Relaxed structures from a DFT study of these cases:
- Al in place of one Si atom in the top plane of the Ni/Si-terminated NiSi(111) surface; axes b < a < c
- Al in place of one Si atom 0.3 Å below the Ni/Si-terminated NiSi(111) surface; axes b < a < c
- Al in place of one Si atom 2.5 Å below the Ni/Si-terminated NiSi(111) surface; axes b < a < c
- Al in place of one Si atom 4.9 Å below the Ni/Si-terminated NiSi(111) surface; axes b < a < c

They can include metastable forms, forms that only their symmetry keeps from distorting, and reference structures, such as a clean host or a free molecule. Many lattices were held, and may come from another functional. Learned potentials proposed many of the starting structures, and made any amorphous part.

A slab (1 Al, 36 Ni and 39 Si atoms), relaxed in rev-vdW-DF2 with the first 26 atoms held:
76
Lattice="10.154 0 0 -0.47 7.5943 0 0 0 24.3" pbc="T T F"
Si 8.977 0.833 5.5
Si 3.665 4.63 5.5
Ni 1.128 0.699 5.714
Ni 5.97 4.496 5.714
Si 5.958 2.223 5.849
Si 0.646 6.02 5.849
Si 3.379 1.497 5.925
Si 8.221 5.294 5.925
Ni 8.209 3.022 6.06
Ni 2.897 6.819 6.06
Si 0.36 2.887 6.274
Si 5.202 6.684 6.274
Ni 7.278 0.711 7.01
Ni 1.966 4.508 7.01
Ni 4.285 3.147 7.279
Ni 9.127 6.944 7.279
Si 1.049 0.97 8.015
Si 5.891 4.768 8.015
Ni 3.354 0.836 8.229
Ni 8.196 4.633 8.229
Si 5.605 1.635 8.44
Si 8.184 2.361 8.365
Si 0.293 5.432 8.44
Si 2.872 6.158 8.365
Ni 0.281 3.159 8.575
Ni 5.123 6.956 8.575
Si 2.584 3.022 8.776
Si 7.428 6.819 8.771
Ni 4.188 4.65 9.549
Ni 9.507 0.852 9.553
Ni 6.496 3.295 9.802
Ni 1.184 7.089 9.805
Si 3.244 1.135 10.526
Si 8.086 4.935 10.522
Ni 5.567 1.002 10.747
Ni 0.25 4.801 10.75
Si 7.819 1.778 10.946
Si 0.224 2.529 10.887
Si 5.059 6.323 10.888
Si 2.5 5.577 10.964
Ni 2.473 3.306 11.098
Ni 7.313 7.098 11.085
Si 4.79 3.176 11.309
Si 9.634 6.975 11.324
Ni 1.538 1.022 12.044
Ni 6.378 4.815 12.037
Ni 8.695 3.46 12.273
Ni 3.386 7.259 12.281
Si 5.449 1.288 13.067
Si 0.143 5.074 13.081
Ni 7.751 1.145 13.23
Ni 2.454 4.952 13.269
Si 2.384 2.696 13.421
Si 7.262 6.472 13.404
Si 9.987 1.951 13.49
Si 4.687 5.751 13.494
Ni 4.673 3.472 13.588
Ni 9.522 7.264 13.612
Si 6.991 3.325 13.784
Si 1.685 7.116 13.793
Ni 3.712 1.207 14.509
Ni 8.572 4.973 14.547
Ni 5.608 7.412 14.83
Ni 0.723 3.606 14.882
Si 7.541 1.394 15.633
Ni 9.895 1.375 15.721
Ni 4.614 5.118 15.711
Si 2.214 5.177 15.685
Si 4.489 2.889 15.941
Si 2.047 2.061 16.011
Ni 6.694 3.598 15.979
Si 6.863 5.881 16.008
Si 9.236 6.743 15.972
Ni 1.286 7.384 15.961
Si 8.956 3.38 16.243
Al 3.657 7.207 16.238

A slab (1 Al, 36 Ni and 39 Si atoms), relaxed in rev-vdW-DF2 with the first 26 atoms held:
76
Lattice="10.154 0 0 -0.47 7.5943 0 0 0 24.3" pbc="T T F"
Si 8.977 0.833 5.5
Si 3.665 4.63 5.5
Ni 1.128 0.699 5.714
Ni 5.97 4.496 5.714
Si 5.958 2.223 5.849
Si 0.646 6.02 5.849
Si 3.379 1.497 5.925
Si 8.221 5.294 5.925
Ni 8.209 3.022 6.06
Ni 2.897 6.819 6.06
Si 0.36 2.887 6.274
Si 5.202 6.684 6.274
Ni 7.278 0.711 7.01
Ni 1.966 4.508 7.01
Ni 4.285 3.147 7.279
Ni 9.127 6.944 7.279
Si 1.049 0.97 8.015
Si 5.891 4.768 8.015
Ni 3.354 0.836 8.229
Ni 8.196 4.633 8.229
Si 5.605 1.635 8.44
Si 8.184 2.361 8.365
Si 0.293 5.432 8.44
Si 2.872 6.158 8.365
Ni 0.281 3.159 8.575
Ni 5.123 6.956 8.575
Si 2.584 3.021 8.774
Si 7.426 6.817 8.774
Ni 9.503 0.851 9.547
Ni 4.19 4.651 9.551
Ni 6.497 3.295 9.803
Ni 1.182 7.092 9.803
Si 3.238 1.14 10.525
Si 8.087 4.933 10.526
Ni 5.561 1.001 10.743
Ni 0.254 4.801 10.76
Si 7.813 1.771 10.947
Si 0.216 2.526 10.891
Si 5.058 6.325 10.89
Si 2.502 5.577 10.95
Ni 2.468 3.303 11.092
Ni 7.31 7.094 11.09
Si 4.788 3.174 11.309
Si 9.63 6.978 11.311
Ni 1.534 1.029 12.047
Ni 6.376 4.816 12.044
Ni 8.689 3.45 12.269
Ni 3.369 7.259 12.276
Si 5.448 1.276 13.065
Si 0.114 5.091 13.087
Ni 7.755 1.13 13.236
Ni 2.421 4.946 13.234
Si 2.397 2.685 13.424
Si 7.259 6.466 13.427
Si 9.981 1.957 13.515
Si 4.665 5.748 13.482
Ni 4.664 3.468 13.587
Ni 9.504 7.275 13.577
Si 6.977 3.292 13.774
Si 1.665 7.133 13.801
Ni 3.746 1.195 14.547
Ni 8.539 4.919 14.531
Ni 5.58 7.41 14.846
Ni 0.735 3.647 14.877
Si 7.605 1.349 15.647
Si 2.256 5.221 15.642
Ni 9.982 1.394 15.75
Ni 4.64 5.164 15.717
Si 2.08 2.133 16.028
Si 4.48 2.935 15.953
Ni 6.691 3.57 15.968
Si 6.897 5.871 16.006
Al 9.414 6.618 16.03
Ni 1.501 7.456 15.996
Si 8.97 3.36 16.249
Si 3.723 7.18 16.236

A slab (1 Al, 36 Ni and 39 Si atoms), relaxed in rev-vdW-DF2 with the first 26 atoms held:
76
Lattice="10.154 0 0 -0.47 7.5943 0 0 0 24.3" pbc="T T F"
Si 8.977 0.833 5.5
Si 3.665 4.63 5.5
Ni 1.128 0.699 5.714
Ni 5.97 4.496 5.714
Si 5.958 2.223 5.849
Si 0.646 6.02 5.849
Si 3.379 1.497 5.925
Si 8.221 5.294 5.925
Ni 8.209 3.022 6.06
Ni 2.897 6.819 6.06
Si 0.36 2.887 6.274
Si 5.202 6.684 6.274
Ni 7.278 0.711 7.01
Ni 1.966 4.508 7.01
Ni 4.285 3.147 7.279
Ni 9.127 6.944 7.279
Si 1.049 0.97 8.015
Si 5.891 4.768 8.015
Ni 3.354 0.836 8.229
Ni 8.196 4.633 8.229
Si 5.605 1.635 8.44
Si 8.184 2.361 8.365
Si 0.293 5.432 8.44
Si 2.872 6.158 8.365
Ni 0.281 3.159 8.575
Ni 5.123 6.956 8.575
Si 2.585 3.023 8.775
Si 7.428 6.82 8.781
Ni 9.505 0.852 9.55
Ni 4.189 4.658 9.558
Ni 6.489 3.294 9.797
Ni 1.194 7.089 9.798
Si 3.249 1.137 10.526
Si 8.077 4.927 10.526
Ni 0.25 4.798 10.736
Ni 5.574 1.013 10.755
Si 0.205 2.54 10.88
Si 5.059 6.336 10.889
Si 7.818 1.782 10.951
Si 2.492 5.58 10.995
Ni 2.469 3.304 11.087
Ni 7.323 7.096 11.106
Si 4.782 3.18 11.315
Si 9.644 6.959 11.298
Ni 1.509 1.031 11.993
Ni 6.359 4.815 12.033
Ni 8.695 3.464 12.284
Ni 3.391 7.27 12.272
Si 5.435 1.287 13.082
Si 0.136 5.082 13.072
Ni 7.724 1.141 13.228
Ni 2.429 4.893 13.271
Si 2.428 2.612 13.418
Si 7.194 6.453 13.426
Si 9.991 1.927 13.465
Si 4.637 5.756 13.496
Ni 9.394 7.248 13.539
Ni 4.672 3.48 13.595
Si 6.983 3.316 13.782
Al 1.624 7.169 13.871
Ni 8.576 4.959 14.55
Ni 3.797 1.209 14.626
Ni 0.746 3.587 14.857
Ni 5.575 7.406 14.878
Si 7.57 1.379 15.631
Ni 9.957 1.335 15.69
Si 2.244 5.166 15.67
Ni 4.643 5.162 15.736
Si 9.392 6.694 15.905
Si 2.07 2.08 16.039
Si 4.536 2.939 15.964
Ni 6.74 3.617 15.984
Si 6.931 5.906 16.022
Si 9.003 3.347 16.224
Si 3.665 7.144 16.231
Ni 1.412 7.392 16.171

A slab (1 Al, 36 Ni and 39 Si atoms), relaxed in rev-vdW-DF2 with the first 26 atoms held:
76
Lattice="10.154 0 0 -0.47 7.5943 0 0 0 24.3" pbc="T T F"
Si 8.977 0.833 5.5
Si 3.665 4.63 5.5
Ni 1.128 0.699 5.714
Ni 5.97 4.496 5.714
Si 5.958 2.223 5.849
Si 0.646 6.02 5.849
Si 3.379 1.497 5.925
Si 8.221 5.294 5.925
Ni 8.209 3.022 6.06
Ni 2.897 6.819 6.06
Si 0.36 2.887 6.274
Si 5.202 6.684 6.274
Ni 7.278 0.711 7.01
Ni 1.966 4.508 7.01
Ni 4.285 3.147 7.279
Ni 9.127 6.944 7.279
Si 1.049 0.97 8.015
Si 5.891 4.768 8.015
Ni 3.354 0.836 8.229
Ni 8.196 4.633 8.229
Si 5.605 1.635 8.44
Si 8.184 2.361 8.365
Si 0.293 5.432 8.44
Si 2.872 6.158 8.365
Ni 0.281 3.159 8.575
Ni 5.123 6.956 8.575
Si 2.58 3.022 8.777
Si 7.432 6.81 8.772
Ni 9.484 0.861 9.506
Ni 4.179 4.642 9.543
Ni 6.499 3.291 9.808
Ni 1.196 7.091 9.777
Si 3.236 1.133 10.524
Si 8.087 4.933 10.526
Ni 5.546 0.999 10.745
Ni 0.248 4.757 10.755
Si 7.819 1.749 10.935
Si 0.239 2.475 10.886
Si 5.021 6.305 10.887
Si 2.466 5.572 10.952
Ni 2.475 3.3 11.093
Ni 7.213 7.077 11.054
Si 4.786 3.167 11.314
Al 9.585 7.012 11.379
Ni 6.373 4.8 12.04
Ni 1.588 1.035 12.086
Ni 8.709 3.434 12.265
Ni 3.383 7.248 12.275
Si 5.458 1.268 13.072
Si 0.141 5.062 13.089
Ni 7.769 1.116 13.216
Ni 2.458 4.931 13.246
Si 2.42 2.687 13.435
Si 7.283 6.458 13.396
Si 10.002 1.917 13.501
Si 4.692 5.739 13.48
Ni 4.692 3.458 13.607
Si 7.013 3.299 13.767
Si 1.686 7.09 13.782
Ni 9.542 7.246 13.751
Ni 3.736 1.165 14.542
Ni 8.577 4.959 14.572
Ni 0.722 3.595 14.872
Ni 5.574 7.393 14.86
Si 7.553 1.371 15.628
Si 2.226 5.163 15.655
Ni 4.608 5.163 15.718
Ni 9.923 1.375 15.768
Ni 6.672 3.591 15.95
Si 2.061 2.078 16.021
Si 4.451 2.931 15.962
Si 6.893 5.877 16.017
Ni 1.349 7.385 15.972
Si 9.269 6.731 16.057
Si 8.943 3.366 16.249
Si 3.626 7.154 16.215
